Relaxed structures from a DFT study of Zn on Rh's site at the 1/2⟨110⟩ edge dislocation in Rh (Fm-3m)

They can include metastable forms and reference structures, such as a clean host or a free molecule. Learned potentials proposed many of the starting structures, and made any amorphous part.

The defect in the dipole's cell (Rh743Zn), relaxed in PBEsol with the first 502 atoms held:
744
Lattice="41.6992 0 0 0.0692 26.1953 2.3156 0 0 9.2623" pbc="T T T"
Rh 16.78 1.034 0.742
Rh 36.153 1.019 0.745
Rh 14 1.176 0.719
Rh 11.214 1.309 0.691
Rh 22.491 7.32 0.716
Rh 25.157 7.276 0.715
Rh 27.825 7.275 0.715
Rh 30.493 7.317 0.715
Rh 19.832 7.403 0.717
Rh 33.156 7.396 0.716
Rh 17.188 7.516 0.725
Rh 35.806 7.503 0.72
Rh 38.43 7.634 0.739
Rh 25.084 0.738 0.801
Rh 27.861 0.737 0.801
Rh 22.314 0.795 0.788
Rh 30.628 0.792 0.788
Rh 19.55 0.901 0.766
Rh 33.389 0.894 0.767
Rh 14.578 7.658 0.751
Rh 12.017 7.824 0.811
Rh 41.007 7.792 0.788
Rh 1.848 7.905 0.868
Rh 4.384 7.889 0.949
Rh 9.481 7.899 0.9
Rh 6.939 7.875 0.963
Rh 7.033 3.547 1.344
Rh 12.718 3.399 1.441
Rh 1.308 3.503 1.411
Rh 9.903 3.521 1.391
Rh 4.162 3.551 1.354
Rh 23.942 16.073 1.432
Rh 26.51 16.068 1.42
Rh 29.078 16.066 1.433
Rh 23.738 2.932 1.529
Rh 26.478 2.904 1.532
Rh 29.216 2.93 1.529
Rh 20.998 3.008 1.517
Rh 31.953 3.004 1.519
Rh 18.252 3.119 1.499
Rh 34.696 3.109 1.502
Rh 37.447 3.234 1.481
Rh 15.493 3.253 1.474
Rh 40.213 3.371 1.452
Rh 21.224 9.548 1.485
Rh 23.859 9.484 1.477
Rh 26.498 9.463 1.474
Rh 29.138 9.481 1.477
Rh 31.776 9.541 1.483
Rh 18.597 9.649 1.496
Rh 34.407 9.638 1.492
Rh 15.987 9.783 1.515
Rh 37.022 9.764 1.509
Rh 13.395 9.936 1.548
Rh 21.361 16.123 1.467
Rh 31.661 16.115 1.47
Rh 34.248 16.243 1.51
Rh 18.775 16.253 1.508
Rh 16.181 16.405 1.539
Rh 10.809 10.058 1.59
Rh 13.569 16.535 1.557
Rh 5.607 5.671 1.94
Rh 2.731 5.662 2.002
Rh 8.459 5.662 1.965
Rh 11.401 5.601 2.108
Rh 25.235 18.293 2.093
Rh 27.79 18.286 2.097
Rh 16.992 5.339 2.244
Rh 35.967 5.327 2.25
Rh 14.24 5.472 2.208
Rh 38.702 5.452 2.223
Rh 41.498 5.583 2.156
Rh 22.575 11.704 2.241
Rh 25.194 11.664 2.229
Rh 27.812 11.662 2.229
Rh 30.432 11.698 2.241
Rh 22.695 18.273 2.163
Rh 30.329 18.262 2.172
Rh 20.159 18.365 2.249
Rh 22.426 5.138 2.272
Rh 25.132 5.09 2.277
Rh 27.836 5.09 2.277
Rh 30.541 5.136 2.273
Rh 19.714 5.225 2.262
Rh 33.25 5.219 2.264
Rh 19.958 11.789 2.258
Rh 33.052 11.78 2.257
Rh 17.351 11.916 2.278
Rh 35.662 11.901 2.276
Rh 14.754 12.065 2.305
Rh 12.157 12.201 2.336
Rh 32.866 18.359 2.256
Rh 17.592 18.531 2.305
Rh 14.976 18.669 2.328
Rh 18.145 25.012 2.33
Rh 34.92 25 2.33
Rh 15.367 25.154 2.306
Rh 12.598 25.284 2.283
Rh 23.721 24.787 2.385
Rh 26.539 24.764 2.396
Rh 29.353 24.784 2.384
Rh 20.931 24.876 2.357
Rh 32.139 24.871 2.355
Rh 15.391 1.105 3.046
Rh 37.538 1.086 3.05
Rh 12.607 1.247 3.021
Rh 9.82 1.358 2.991
Rh 23.824 7.293 3.031
Rh 26.491 7.27 3.03
Rh 29.16 7.291 3.031
Rh 21.16 7.357 3.032
Rh 31.826 7.352 3.031
Rh 34.484 7.447 3.033
Rh 18.507 7.456 3.035
Rh 15.878 7.583 3.05
Rh 37.122 7.566 3.042
Rh 21.312 13.932 3.018
Rh 23.912 13.874 2.99
Rh 26.507 13.86 2.98
Rh 29.102 13.869 2.991
Rh 31.704 13.924 3.019
Rh 34.305 14.039 3.05
Rh 26.473 0.73 3.118
Rh 20.932 0.843 3.093
Rh 23.698 0.76 3.112
Rh 29.246 0.758 3.112
Rh 32.009 0.839 3.093
Rh 18.166 0.966 3.069
Rh 34.77 0.955 3.071
Rh 13.291 7.742 3.093
Rh 39.725 7.71 3.074
Rh 0.58 7.864 3.14
Rh 18.713 14.05 3.051
Rh 16.117 14.2 3.079
Rh 13.514 14.338 3.102
Rh 16.527 20.783 3.133
Rh 13.798 20.905 3.111
Rh 3.115 7.908 3.229
Rh 10.748 7.88 3.169
Rh 19.302 20.645 3.183
Rh 33.753 20.635 3.176
Rh 5.66 7.875 3.282
Rh 8.213 7.888 3.255
Rh 22.202 20.537 3.324
Rh 30.872 20.53 3.307
Rh 25.11 20.503 3.421
Rh 27.954 20.499 3.417
Rh 2.727 3.541 3.696
Rh 5.598 3.55 3.658
Rh 8.47 3.543 3.677
Rh 11.318 3.47 3.736
Rh 25.227 16.07 3.738
Rh 27.792 16.065 3.739
Rh 25.108 2.911 3.847
Rh 27.847 2.91 3.847
Rh 22.369 2.965 3.84
Rh 30.584 2.962 3.841
Rh 19.627 3.06 3.824
Rh 33.324 3.054 3.827
Rh 16.875 3.184 3.803
Rh 36.07 3.17 3.808
Rh 14.108 3.325 3.774
Rh 38.828 3.302 3.783
Rh 41.604 3.441 3.75
Rh 22.541 9.511 3.796
Rh 25.179 9.468 3.791
Rh 27.818 9.467 3.79
Rh 30.457 9.506 3.795
Rh 19.909 9.594 3.805
Rh 33.093 9.586 3.803
Rh 17.29 9.713 3.82
Rh 35.717 9.698 3.815
Rh 38.323 9.835 3.837
Rh 14.689 9.859 3.846
Rh 22.653 16.088 3.763
Rh 30.368 16.08 3.765
Rh 20.069 16.18 3.804
Rh 32.954 16.171 3.806
Rh 17.48 16.331 3.841
Rh 12.102 10.006 3.884
Rh 9.517 10.087 3.924
Rh 14.877 16.474 3.865
Rh 20.824 22.717 3.941
Rh 32.239 22.713 3.938
Rh 18.038 22.864 3.904
Rh 15.274 23.003 3.876
Rh 23.664 22.631 3.999
Rh 26.537 22.621 4.026
Rh 29.408 22.625 3.994
Rh 9.921 5.642 4.338
Rh 4.181 5.672 4.271
Rh 7.027 5.668 4.258
Rh 1.252 5.631 4.398
Rh 23.962 18.278 4.437
Rh 26.513 18.297 4.4
Rh 29.061 18.266 4.444
Rh 15.623 5.404 4.545
Rh 12.839 5.542 4.488
Rh 40.089 5.519 4.515
Rh 26.503 11.659 4.543
Rh 21.428 18.301 4.524
Rh 31.596 18.293 4.532
Rh 23.779 5.109 4.591
Rh 26.484 5.084 4.593
Rh 29.188 5.107 4.591
Rh 21.071 5.178 4.583
Rh 31.895 5.173 4.585
Rh 18.355 5.279 4.57
Rh 34.607 5.27 4.573
Rh 37.33 5.388 4.554
Rh 21.266 11.741 4.565
Rh 23.885 11.679 4.55
Rh 29.122 11.675 4.55
Rh 31.743 11.733 4.564
Rh 18.653 11.848 4.583
Rh 34.359 11.836 4.581
Rh 16.052 11.989 4.606
Rh 13.456 12.138 4.636
Rh 18.882 18.449 4.597
Rh 16.289 18.604 4.635
Rh 16.755 25.083 4.633
Rh 13.981 25.221 4.61
Rh 22.324 24.823 4.688
Rh 25.126 24.769 4.709
Rh 27.951 24.767 4.708
Rh 30.748 24.82 4.686
Rh 19.538 24.941 4.658
Rh 33.53 24.933 4.658
Rh 11.214 1.309 5.322
Rh 22.491 7.32 5.347
Rh 25.157 7.276 5.346
Rh 27.825 7.275 5.346
Rh 30.493 7.317 5.347
Rh 19.832 7.403 5.348
Rh 33.156 7.396 5.347
Rh 22.613 13.896 5.318
Rh 25.21 13.864 5.298
Rh 27.803 13.86 5.298
Rh 30.403 13.889 5.319
Rh 20.012 13.984 5.35
Rh 25.084 0.738 5.432
Rh 27.861 0.737 5.432
Rh 22.314 0.795 5.419
Rh 30.628 0.792 5.419
Rh 19.55 0.901 5.397
Rh 33.389 0.894 5.398
Rh 16.78 1.034 5.373
Rh 36.153 1.019 5.376
Rh 14 1.176 5.35
Rh 17.188 7.516 5.356
Rh 35.806 7.503 5.351
Rh 38.43 7.634 5.37
Rh 14.578 7.658 5.382
Rh 12.017 7.824 5.443
Rh 41.007 7.792 5.419
Rh 33.005 13.975 5.351
Rh 17.415 14.124 5.381
Rh 14.817 14.272 5.407
Rh 15.16 20.847 5.436
Rh 1.848 7.905 5.5
Rh 9.481 7.899 5.531
Rh 32.336 20.574 5.542
Rh 17.906 20.715 5.468
Rh 4.384 7.889 5.58
Rh 6.939 7.875 5.594
Rh 20.728 20.582 5.555
Rh 23.672 20.511 5.707
Rh 26.531 20.5 5.743
Rh 29.397 20.505 5.696
Rh 1.308 3.503 6.042
Rh 7.033 3.547 5.975
Rh 9.903 3.521 6.022
Rh 4.162 3.551 5.985
Rh 20.998 3.008 6.148
Rh 18.252 3.119 6.13
Rh 34.696 3.109 6.133
Rh 37.447 3.234 6.112
Rh 15.493 3.252 6.105
Rh 12.718 3.399 6.072
Rh 40.213 3.371 6.083
Rh 21.224 9.548 6.116
Rh 23.859 9.484 6.108
Rh 26.498 9.463 6.105
Rh 29.138 9.481 6.108
Rh 31.776 9.541 6.114
Rh 18.597 9.649 6.127
Rh 34.407 9.638 6.123
Rh 15.987 9.783 6.147
Rh 37.022 9.764 6.14
Rh 21.361 16.123 6.098
Rh 23.942 16.073 6.063
Rh 26.51 16.068 6.051
Rh 29.078 16.066 6.064
Rh 31.661 16.115 6.101
Rh 34.248 16.243 6.141
Rh 18.775 16.253 6.139
Rh 23.738 2.932 6.16
Rh 26.478 2.904 6.163
Rh 29.216 2.93 6.161
Rh 31.953 3.004 6.15
Rh 13.395 9.936 6.179
Rh 10.809 10.058 6.221
Rh 16.181 16.405 6.17
Rh 13.569 16.535 6.188
Rh 19.427 22.79 6.237
Rh 33.633 22.782 6.235
Rh 16.654 22.935 6.205
Rh 13.897 23.066 6.181
Rh 25.101 22.624 6.336
Rh 27.972 22.62 6.333
Rh 22.235 22.659 6.284
Rh 30.832 22.655 6.279
Rh 2.731 5.662 6.633
Rh 5.607 5.671 6.571
Rh 8.459 5.662 6.597
Rh 11.401 5.601 6.739
Rh 25.235 18.293 6.724
Rh 27.79 18.286 6.728
Rh 14.24 5.472 6.839
Rh 41.498 5.583 6.787
Rh 22.695 18.273 6.794
Rh 30.329 18.262 6.803
Rh 22.426 5.138 6.903
Rh 25.132 5.09 6.908
Rh 27.836 5.09 6.908
Rh 30.541 5.136 6.904
Rh 19.714 5.225 6.893
Rh 33.25 5.219 6.895
Rh 16.992 5.339 6.875
Rh 35.967 5.327 6.881
Rh 38.702 5.452 6.854
Rh 22.575 11.704 6.872
Rh 25.194 11.664 6.86
Rh 27.812 11.662 6.861
Rh 30.432 11.698 6.872
Rh 19.958 11.789 6.889
Rh 33.052 11.78 6.888
Rh 17.351 11.916 6.909
Rh 35.662 11.901 6.907
Rh 14.754 12.065 6.936
Rh 20.159 18.365 6.88
Rh 32.866 18.359 6.887
Rh 17.592 18.531 6.936
Rh 15.367 25.154 6.937
Rh 12.598 25.284 6.914
Rh 12.157 12.201 6.967
Rh 14.976 18.669 6.959
Rh 23.721 24.787 7.016
Rh 26.539 24.764 7.027
Rh 29.353 24.784 7.015
Rh 20.931 24.876 6.988
Rh 32.139 24.871 6.986
Rh 18.145 25.012 6.961
Rh 34.92 25 6.961
Rh 9.82 1.358 7.622
Rh 21.312 13.932 7.649
Rh 23.912 13.874 7.621
Rh 26.507 13.86 7.611
Rh 29.102 13.869 7.622
Rh 31.704 13.924 7.65
Rh 26.473 0.73 7.749
Rh 20.932 0.843 7.724
Rh 23.698 0.76 7.743
Rh 29.246 0.758 7.742
Rh 32.009 0.839 7.724
Rh 18.166 0.966 7.7
Rh 34.77 0.955 7.702
Rh 15.391 1.105 7.677
Rh 37.538 1.086 7.681
Rh 12.607 1.247 7.652
Rh 23.824 7.293 7.662
Rh 26.491 7.27 7.661
Rh 29.16 7.291 7.662
Rh 21.16 7.357 7.663
Rh 31.826 7.352 7.662
Rh 34.484 7.447 7.663
Rh 18.507 7.456 7.666
Rh 15.878 7.583 7.681
Rh 37.122 7.566 7.673
Rh 13.291 7.742 7.723
Rh 39.725 7.71 7.705
Rh 34.305 14.039 7.682
Rh 18.713 14.05 7.682
Rh 16.117 14.2 7.711
Rh 13.514 14.338 7.733
Rh 13.798 20.905 7.742
Rh 0.58 7.864 7.771
Rh 10.748 7.88 7.8
Rh 19.302 20.645 7.814
Rh 33.753 20.635 7.808
Rh 16.527 20.783 7.764
Rh 3.115 7.909 7.86
Rh 5.66 7.875 7.913
Rh 8.213 7.888 7.885
Rh 30.872 20.53 7.938
Rh 22.202 20.537 7.955
Rh 27.955 20.499 8.048
Rh 25.11 20.503 8.052
Rh 2.727 3.541 8.327
Rh 5.598 3.55 8.288
Rh 8.47 3.543 8.308
Rh 16.874 3.183 8.434
Rh 36.07 3.17 8.439
Rh 14.108 3.325 8.405
Rh 38.828 3.302 8.414
Rh 41.604 3.441 8.381
Rh 11.318 3.469 8.366
Rh 22.541 9.511 8.427
Rh 25.179 9.468 8.421
Rh 27.818 9.467 8.421
Rh 30.457 9.506 8.426
Rh 19.909 9.594 8.436
Rh 33.093 9.586 8.434
Rh 35.717 9.698 8.446
Rh 22.653 16.088 8.394
Rh 25.227 16.07 8.369
Rh 27.792 16.065 8.37
Rh 30.368 16.08 8.396
Rh 20.069 16.18 8.434
Rh 32.954 16.171 8.437
Rh 25.108 2.911 8.478
Rh 27.847 2.91 8.478
Rh 22.369 2.965 8.471
Rh 30.584 2.962 8.472
Rh 19.627 3.06 8.455
Rh 33.324 3.054 8.457
Rh 17.29 9.713 8.451
Rh 38.323 9.835 8.468
Rh 14.689 9.859 8.477
Rh 12.102 10.006 8.515
Rh 17.48 16.331 8.471
Rh 14.877 16.474 8.496
Rh 18.038 22.864 8.535
Rh 15.274 23.003 8.507
Rh 9.517 10.087 8.555
Rh 23.664 22.631 8.631
Rh 29.408 22.625 8.625
Rh 20.824 22.717 8.572
Rh 32.239 22.713 8.569
Rh 26.537 22.621 8.657
Rh 4.181 5.672 8.902
Rh 7.027 5.668 8.889
Rh 1.251 5.631 9.029
Rh 9.921 5.642 8.969
Rh 26.513 18.297 9.031
Rh 12.839 5.542 9.119
Rh 40.089 5.519 9.145
Rh 23.962 18.278 9.068
Rh 29.061 18.266 9.075
Rh 23.779 5.109 9.221
Rh 26.484 5.084 9.224
Rh 29.188 5.107 9.222
Rh 21.071 5.178 9.214
Rh 31.895 5.173 9.216
Rh 18.355 5.279 9.201
Rh 34.607 5.27 9.204
Rh 15.623 5.404 9.176
Rh 37.33 5.388 9.185
Rh 21.266 11.741 9.196
Rh 23.885 11.679 9.181
Rh 26.503 11.659 9.174
Rh 29.122 11.675 9.181
Rh 31.743 11.733 9.195
Rh 18.653 11.848 9.214
Rh 34.359 11.836 9.212
Rh 16.052 11.989 9.237
Rh 21.428 18.301 9.155
Rh 31.596 18.293 9.163
Rh 18.882 18.449 9.228
Rh 13.981 25.221 9.241
Rh 13.456 12.138 9.266
Rh 16.289 18.604 9.266
Rh 22.324 24.823 9.319
Rh 25.126 24.769 9.34
Rh 27.95 24.767 9.339
Rh 30.748 24.82 9.317
Rh 19.538 24.941 9.289
Rh 33.53 24.933 9.288
Rh 16.755 25.083 9.264
Rh 22.613 13.896 9.949
Rh 25.21 13.864 9.928
Rh 27.803 13.861 9.929
Rh 30.403 13.889 9.95
Rh 20.012 13.984 9.981
Rh 33.005 13.975 9.982
Rh 17.415 14.124 10.012
Rh 14.817 14.272 10.038
Rh 17.906 20.715 10.099
Rh 15.16 20.847 10.066
Rh 20.728 20.582 10.186
Rh 32.336 20.574 10.173
Rh 23.673 20.511 10.338
Rh 29.397 20.505 10.327
Rh 26.531 20.5 10.374
Rh 16.654 22.935 10.836
Rh 13.897 23.066 10.812
Rh 22.235 22.659 10.915
Rh 30.833 22.655 10.91
Rh 19.427 22.79 10.867
Rh 33.633 22.782 10.866
Rh 25.101 22.624 10.966
Rh 27.972 22.619 10.964
Rh 38.925 1.153 0.724
Rh 0.006 1.285 0.7
Rh 2.791 1.38 0.671
Rh 5.601 1.407 0.655
Rh 8.422 1.389 0.664
Rh 39.62 9.911 1.538
Rh 36.844 16.389 1.539
Rh 0.508 10.044 1.577
Rh 3.093 10.103 1.612
Rh 5.663 10.103 1.631
Rh 8.229 10.1 1.623
Rh 39.458 16.518 1.558
Rh 0.387 16.618 1.57
Rh 10.941 16.632 1.567
Rh 3.026 16.689 1.579
Rh 5.666 16.707 1.579
Rh 8.304 16.691 1.575
Rh 7.062 25.435 2.249
Rh 38.263 12.042 2.299
Rh 40.864 12.186 2.33
Rh 35.438 18.519 2.309
Rh 38.055 18.652 2.327
Rh 1.666 18.844 2.334
Rh 12.33 18.78 2.334
Rh 40.708 18.761 2.33
Rh 4.335 18.893 2.333
Rh 6.999 18.896 2.331
Rh 9.671 18.858 2.333
Rh 37.693 25.135 2.308
Rh 40.459 25.261 2.287
Rh 1.519 25.37 2.265
Rh 4.287 25.432 2.25
Rh 9.834 25.385 2.26
Rh 1.766 12.271 2.359
Rh 4.365 12.306 2.382
Rh 6.957 12.314 2.388
Rh 9.555 12.28 2.368
Rh 40.314 1.221 3.029
Rh 1.398 1.339 3.001
Rh 4.191 1.401 2.977
Rh 7.014 1.404 2.973
Rh 36.903 14.182 3.077
Rh 39.505 14.318 3.098
Rh 0.421 14.422 3.115
Rh 10.9 14.44 3.119
Rh 3.044 14.49 3.133
Rh 5.665 14.508 3.138
Rh 8.283 14.496 3.134
Rh 36.52 20.767 3.131
Rh 39.247 20.885 3.112
Rh 0.267 20.982 3.102
Rh 11.084 21.004 3.097
Rh 2.968 21.065 3.084
Rh 5.665 21.082 3.092
Rh 8.374 21.065 3.092
Rh 35.545 16.318 3.842
Rh 1.569 23.2 3.842
Rh 9.782 23.215 3.84
Rh 4.302 23.258 3.834
Rh 7.041 23.262 3.835
Rh 40.914 9.982 3.871
Rh 1.802 10.084 3.912
Rh 4.379 10.105 3.941
Rh 6.945 10.101 3.945
Rh 38.148 16.455 3.865
Rh 12.256 16.589 3.878
Rh 40.771 16.573 3.877
Rh 1.704 16.65 3.886
Rh 4.346 16.697 3.891
Rh 6.984 16.706 3.89
Rh 9.623 16.666 3.886
Rh 35.018 22.852 3.903
Rh 37.779 22.985 3.877
Rh 12.524 23.124 3.856
Rh 40.528 23.102 3.857
Rh 36.964 11.97 4.603
Rh 39.562 12.114 4.629
Rh 34.147 18.441 4.602
Rh 36.749 18.588 4.638
Rh 13.654 18.728 4.647
Rh 39.375 18.71 4.649
Rh 36.308 25.068 4.634
Rh 39.076 25.2 4.613
Rh 0.139 25.321 4.591
Rh 11.216 25.34 4.586
Rh 2.901 25.405 4.572
Rh 5.673 25.442 4.563
Rh 8.45 25.417 4.568
Rh 0.464 12.232 4.66
Rh 10.856 12.248 4.668
Rh 3.066 12.299 4.689
Rh 5.662 12.308 4.704
Rh 8.257 12.299 4.696
Rh 0.331 18.806 4.65
Rh 10.993 18.823 4.65
Zn 3.001 18.879 4.651
Rh 5.673 18.9 4.651
Rh 8.339 18.883 4.651
Rh 0.005 1.284 5.331
Rh 2.791 1.379 5.303
Rh 5.602 1.406 5.287
Rh 8.421 1.388 5.295
Rh 38.926 1.152 5.355
Rh 35.604 14.11 5.38
Rh 38.204 14.253 5.404
Rh 12.208 14.394 5.426
Rh 40.814 14.378 5.422
Rh 1.734 14.463 5.439
Rh 9.59 14.474 5.443
Rh 37.884 20.83 5.436
Rh 40.605 20.938 5.42
Rh 1.612 21.029 5.41
Rh 9.73 21.042 5.409
Rh 12.44 20.957 5.418
Rh 4.323 21.083 5.405
Rh 7.023 21.082 5.405
Rh 4.353 14.505 5.451
Rh 6.971 14.51 5.453
Rh 35.146 20.702 5.464
Rh 2.935 23.233 6.15
Rh 5.677 23.27 6.15
Rh 39.62 9.909 6.169
Rh 0.508 10.043 6.208
Rh 3.093 10.102 6.245
Rh 36.844 16.389 6.171
Rh 39.459 16.52 6.188
Rh 0.394 16.622 6.194
Rh 10.94 16.632 6.198
Rh 3.025 16.677 6.208
Rh 5.659 16.712 6.203
Rh 8.302 16.693 6.204
Rh 36.4 22.92 6.205
Rh 39.151 23.047 6.182
Rh 0.195 23.157 6.165
Rh 8.416 23.246 6.152
Rh 11.153 23.174 6.163
Rh 5.663 10.102 6.262
Rh 8.23 10.098 6.254
Rh 38.263 12.043 6.93
Rh 35.438 18.519 6.939
Rh 37.693 25.136 6.939
Rh 40.463 25.257 6.916
Rh 1.521 25.369 6.897
Rh 4.284 25.431 6.882
Rh 7.057 25.431 6.878
Rh 9.834 25.386 6.892
Rh 40.862 12.181 6.959
Rh 1.764 12.271 6.99
Rh 4.366 12.306 7.014
Rh 6.959 12.308 7.017
Rh 9.556 12.281 6.999
Rh 38.055 18.652 6.963
Rh 1.667 18.844 6.968
Rh 12.33 18.779 6.965
Rh 40.707 18.764 6.971
Rh 4.335 18.892 6.968
Rh 6.999 18.899 6.971
Rh 9.671 18.858 6.968
Rh 1.398 1.339 7.631
Rh 4.191 1.401 7.607
Rh 7.014 1.403 7.603
Rh 40.314 1.221 7.659
Rh 36.903 14.182 7.708
Rh 39.507 14.319 7.729
Rh 0.424 14.428 7.747
Rh 39.247 20.886 7.741
Rh 0.259 20.986 7.726
Rh 11.085 21.004 7.729
Rh 2.967 21.051 7.715
Rh 5.673 21.087 7.716
Rh 8.375 21.067 7.72
Rh 10.9 14.44 7.75
Rh 3.044 14.486 7.766
Rh 5.662 14.513 7.77
Rh 8.281 14.496 7.764
Rh 36.519 20.767 7.763
Rh 40.914 9.982 8.503
Rh 1.802 10.084 8.544
Rh 35.544 16.317 8.473
Rh 38.148 16.456 8.496
Rh 12.257 16.588 8.509
Rh 40.77 16.572 8.508
Rh 1.708 16.657 8.52
Rh 4.345 16.702 8.525
Rh 6.985 16.704 8.521
Rh 9.623 16.667 8.517
Rh 35.018 22.852 8.534
Rh 37.778 22.985 8.508
Rh 12.524 23.124 8.487
Rh 40.524 23.103 8.491
Rh 1.566 23.198 8.469
Rh 9.783 23.215 8.472
Rh 4.305 23.256 8.461
Rh 7.045 23.262 8.467
Rh 4.38 10.106 8.573
Rh 6.945 10.101 8.577
Rh 36.964 11.97 9.233
Rh 34.145 18.441 9.233
Rh 39.077 25.2 9.244
Rh 0.139 25.319 9.223
Rh 11.216 25.34 9.217
Rh 2.902 25.4 9.207
Rh 5.674 25.44 9.196
Rh 8.449 25.417 9.2
Rh 39.562 12.114 9.26
Rh 0.463 12.234 9.29
Rh 10.856 12.248 9.299
Rh 3.066 12.303 9.316
Rh 5.663 12.31 9.333
Rh 8.256 12.299 9.326
Rh 36.741 18.589 9.269
Rh 13.656 18.728 9.279
Rh 39.374 18.71 9.28
Rh 0.33 18.808 9.282
Rh 11.002 18.823 9.281
Rh 3 18.873 9.282
Rh 5.673 18.9 9.282
Rh 8.341 18.883 9.282
Rh 36.308 25.068 9.266
Rh 35.604 14.11 10.011
Rh 38.204 14.253 10.035
Rh 1.616 21.024 10.038
Rh 9.73 21.041 10.04
Rh 12.441 20.958 10.05
Rh 4.319 21.076 10.032
Rh 7.024 21.083 10.037
Rh 12.209 14.394 10.057
Rh 40.812 14.378 10.052
Rh 1.732 14.465 10.074
Rh 4.355 14.507 10.087
Rh 6.973 14.509 10.083
Rh 9.591 14.474 10.074
Rh 35.145 20.702 10.095
Rh 37.885 20.829 10.066
Rh 40.603 20.94 10.053
Rh 36.4 22.92 10.836
Rh 39.153 23.046 10.814
Rh 0.2 23.154 10.796
Rh 2.935 23.237 10.779
Rh 8.413 23.245 10.784
Rh 11.152 23.174 10.794
Rh 5.672 23.265 10.78
